Relaxed crystal structures

Fe3Sn7 (Im-3m), no spin, relaxed in r2SCAN:
{"group": "Im-3m", "cell": {"a": 9.169}, "sites": [["Fe", "12e", 0.3492, 0, 0], ["Sn", "12d", 0.25, 0, 0.5], ["Sn", "16f", 0.1602, 0.1602, 0.1602]]}

FeSn2 (Fddd), relaxed in r2SCAN:
{"group": "Fddd", "origin": 2, "cell": {"a": 5.414, "b": 9.307, "c": 18.754}, "sites": [["Fe", "16g", 0.125, 0.125, 0.4989], ["Sn", "16g", 0.125, 0.125, 0.0443], ["Sn", "16f", 0.125, 0.4591, 0.125]]}

FeSn4 (Cmme), relaxed in r2SCAN:
{"group": "Cmme", "cell": {"a": 6.232, "b": 8.594, "c": 9.345}, "sites": [["Fe", "4g", 0, 0.25, 0.2209], ["Sn", "4e", 0.25, 0.25, 0], ["Sn", "4f", 0.25, 0.25, 0.5], ["Sn", "8l", 0.25, 0, 0.2583]]}
